Relaxed point defects in Y3GaS2 (Cmcm)

Each is one defect in a periodic cell, named by the atoms that it adds and removes. Nearby atoms may have rearranged, and its site needn't be the most stable one. Unless it was free, the lattice is the bulk crystal's, which may come from another functional.

One Y vacancy (Ga18S36Y53), relaxed in r2SCAN+rVV10:
107
Lattice="0 0 11.8124 -12.0675 0 0 30.1687 -16.5111 0" pbc="T T T"
Y 18.101 -14.971 0.984
Y 22.124 -14.994 0.984
Y 26.146 -14.994 0.984
S 14.081 -12.302 0.984
S 22.121 -12.302 0.984
S 18.101 -12.227 0.984
Y 10.02 -9.628 0.984
Y 14.115 -9.628 0.984
S 2.017 -6.857 0.984
S 10.051 -6.857 0.984
S 6.034 -6.849 0.984
Y -2.015 -4.028 0.984
Y 2.015 -4.028 0.984
Y 6.034 -4.009 0.984
Ga -6.034 -0.852 0.984
Ga -10.059 -0.847 0.984
Ga -2.009 -0.847 0.984
Y 12.067 -12.486 2.946
Y 16.112 -12.46 2.931
Y 20.091 -12.46 2.931
S 12.067 -9.662 2.946
Y 4.05 -6.913 2.926
Y 8.018 -6.913 2.926
Y 12.067 -6.889 2.94
Ga 20.111 -15.654 2.951
Ga 24.135 -15.659 2.954
Ga 28.159 -15.654 2.951
S 8.101 -9.655 3.002
S 16.034 -9.655 3.002
S -4.023 -4.224 2.952
S 0 -4.216 2.952
S 4.023 -4.224 2.952
Y -8.047 -1.521 2.951
Y -4.02 -1.521 2.951
Y 0 -1.52 2.952
Y 18.101 -14.996 4.926
Y 22.123 -14.995 4.921
Y 26.147 -14.995 4.921
S 14.082 -12.299 4.919
S 18.101 -12.303 4.917
S 22.12 -12.299 4.919
Y 6.034 -9.631 4.878
S 2.017 -6.851 4.915
S 6.034 -6.859 4.917
S 10.051 -6.851 4.915
Y -2.008 -4.019 4.924
Y 2.008 -4.019 4.924
Y 6.034 -4.028 4.915
Ga -10.056 -0.852 4.92
Ga -6.034 -0.854 4.921
Ga -2.011 -0.852 4.92
Y 10.095 -9.626 4.968
Y 14.04 -9.626 4.968
Ga 20.114 -15.658 6.891
Ga 24.135 -15.662 6.891
Ga 28.156 -15.658 6.891
Y 12.067 -12.475 6.891
Y 16.096 -12.482 6.891
Y 20.106 -12.482 6.891
S 8.031 -9.662 6.891
S 12.067 -9.666 6.891
S 16.104 -9.662 6.891
Y 4.03 -6.891 6.891
Y 8.038 -6.891 6.891
Y 12.067 -6.899 6.891
S -4.024 -4.217 6.891
S 0 -4.22 6.891
S 4.024 -4.217 6.891
Y -8.046 -1.519 6.891
Y -4.022 -1.519 6.891
Y 0 -1.519 6.891
Y 10.095 -9.626 8.813
Y 14.04 -9.626 8.813
Y 18.101 -14.996 8.855
Y 22.123 -14.995 8.86
Y 26.147 -14.995 8.86
S 14.082 -12.299 8.862
S 18.101 -12.303 8.864
S 22.12 -12.299 8.862
Y 6.034 -9.631 8.904
S 2.017 -6.851 8.866
S 6.034 -6.859 8.864
S 10.051 -6.851 8.866
Y -2.008 -4.019 8.857
Y 2.008 -4.019 8.857
Y 6.034 -4.028 8.866
Ga -10.056 -0.852 8.861
Ga -6.034 -0.854 8.86
Ga -2.011 -0.852 8.861
Ga 20.111 -15.654 10.83
Ga 24.135 -15.659 10.827
Ga 28.159 -15.654 10.83
Y 12.067 -12.486 10.835
S 8.101 -9.655 10.779
S 12.067 -9.662 10.835
S 16.034 -9.655 10.779
Y 12.067 -6.889 10.841
S -4.023 -4.224 10.829
S 0 -4.216 10.829
S 4.023 -4.224 10.829
Y -8.047 -1.521 10.83
Y -4.02 -1.521 10.83
Y 0 -1.52 10.829
Y 16.112 -12.46 10.85
Y 20.091 -12.46 10.85
Y 4.05 -6.913 10.855
Y 8.018 -6.913 10.855
